Relaxed crystal structures

Li2Cd3O4 (C2/m), relaxed in r2SCAN:
{"group": "C2/m", "cell": {"a": 10.89, "b": 3.239, "c": 8.009, "beta": 128.18}, "sites": [["Li", "4i", 0.3518, 0, 0.626], ["Cd", "2a", 0, 0, 0], ["Cd", "4i", 0.1737, 0, 0.7769], ["O", "4i", 0.241, 0, 0.3271], ["O", "4i", 0.4237, 0, 0.1347]]}

Li2Cd3O4 (R-3m), relaxed in r2SCAN:
{"group": "R-3m", "cell": {"a": 3.305, "c": 32.584}, "sites": [["Cd", "3a", 0, 0, 0], ["Cd", "6c", 0, 0, 0.4173], ["Li", "6c", 0, 0, 0.1877], ["O", "6c", 0, 0, 0.2913], ["O", "6c", 0, 0, 0.1272]]}

K3Zn2O4 (C2/c), relaxed in r2SCAN:
{"group": "C2/c", "cell": {"a": 11.632, "b": 8.898, "c": 5.608, "beta": 92.36}, "sites": [["K", "4e", 0, 0.1001, 0.25], ["K", "8f", 0.1152, 0.3587, 0.538], ["Zn", "8f", 0.2091, 0.1163, 0.9261], ["O", "8f", 0.1332, 0.3067, 0.0204], ["O", "8f", 0.1721, 0.0641, 0.5968]]}

K3Zn2O4 (P-1), relaxed in r2SCAN:
{"group": "P-1", "cell": {"a": 6.174, "b": 6.483, "c": 12.293, "alpha": 49.6, "beta": 77.82, "gamma": 62.47}, "sites": [["K", "2i", 0.3369, 0.3054, 1.0275], ["K", "2i", 0.3431, 0.3084, 0.3092], ["K", "2i", 0.2842, 0.4057, 0.6756], ["Zn", "2i", -0.0137, -0.0024, 0.1056], ["Zn", "2i", -0.0192, -0.0202, 0.3236], ["O", "2i", 0.0219, 0.293, 0.9049], ["O", "2i", 0.2502, 0.8121, 0.2598], ["O", "2i", 0.7141, 0.1259, 0.2015], ["O", "2i", 0.0996, 1.0049, 0.5234]]}
